Relaxed crystal structures

MgB2O4 (C2/c), relaxed in r2SCAN:
{"group": "C2/c", "cell": {"a": 10.477, "b": 5.504, "c": 4.417, "beta": 104.13}, "sites": [["Mg", "4e", 0.5, 0.8591, 0.25], ["B", "8f", 0.3628, 0.6214, 0.648], ["O", "8f", 0.3846, 0.8407, 0.5443], ["O", "8f", 0.3675, 0.5907, 0.9703]]}

MgB2O4 (C222), relaxed in r2SCAN:
{"group": "C222", "cell": {"a": 3.441, "b": 9.036, "c": 3.468}, "sites": [["Mg", "2a", 0, 0, 0], ["B", "4k", 0.25, 0.25, 0.7396], ["O", "4g", 0, 0.3438, 0], ["O", "4h", 0, 0.1542, 0.5]]}

MgB2O4 (P-42m), relaxed in r2SCAN:
{"group": "P-42m", "cell": {"a": 3.536, "c": 4.637}, "sites": [["Mg", "1a", 0, 0, 0], ["B", "2f", 0.5, 0, 0.5], ["O", "4n", 0.2517, 0.2517, 0.3206]]}

Be2TiO4 (C2/c), relaxed in r2SCAN:
{"group": "C2/c", "cell": {"a": 9.23, "b": 5.577, "c": 4.797, "beta": 108.48}, "sites": [["Ti", "4e", 0.5, 0.8294, 0.25], ["Be", "8f", 0.3204, 0.6128, 0.6452], ["O", "8f", 0.6304, 0.8677, 0.9951], ["O", "8f", 0.374, 0.6156, 0.9973]]}
